Relaxed point defects in La2Pd2Se (P-3m1)

Each is one defect in a periodic cell, named by the atoms that it adds and removes. Nearby atoms may have rearranged, and its site needn't be the most stable one. Unless it was free, the lattice is the bulk crystal's, which may come from another functional.

One Se vacancy (La20Pd20Se9, net moment 0.7 μB), relaxed in r2SCAN:
49
Lattice="10.5729 -3.6625 0 6.3437 3.6625 -8.7231 10.5729 10.9876 0" pbc="T T T"
Se 14.817 3.636 -8.71
Se 19.012 3.638 -8.714
Se 10.55 3.651 -8.716
Se 12.685 7.321 -8.722
La 8.498 2.42 -6.679
La 12.688 2.441 -6.708
La 16.912 2.486 -6.674
La 10.571 6.104 -6.729
La 14.801 6.104 -6.721
La 19.03 6.105 -6.733
La 25.332 9.741 -6.702
La 12.698 9.767 -6.736
La 16.924 9.77 -6.737
La 21.148 9.776 -6.739
Pd 6.328 1.235 -5.092
Pd 10.541 1.218 -5.077
Pd 14.812 1.196 -5.091
Pd 8.454 4.872 -5.089
Pd 12.686 4.879 -5.078
Pd 16.919 4.857 -5.076
Pd 19.062 8.548 -5.113
Pd 10.574 8.576 -5.112
Pd 14.802 8.564 -5.087
Pd 23.269 8.557 -5.11
Pd 4.22 2.43 -3.613
Pd 8.428 2.439 -3.61
Pd 12.688 2.423 -3.636
Pd 16.915 2.412 -3.611
Pd 10.57 6.131 -3.647
Pd 14.803 6.108 -3.645
Pd 19.036 6.116 -3.634
Pd 12.677 9.792 -3.632
Pd 16.948 9.77 -3.646
Pd 21.161 9.752 -3.631
La 2.158 1.247 -2.021
La 6.342 1.212 -1.984
La 10.565 1.217 -1.987
La 14.791 1.22 -1.987
La 8.46 4.882 -1.99
La 12.689 4.884 -2.002
La 16.919 4.884 -1.994
La 10.577 8.501 -2.05
La 14.802 8.546 -2.015
La 18.992 8.567 -2.044
Se 10.573 3.663 0
Se 14.804 3.667 -0.001
Se 8.478 7.35 -0.009
Se 16.939 7.337 -0.007
Se 12.672 7.352 -0.014
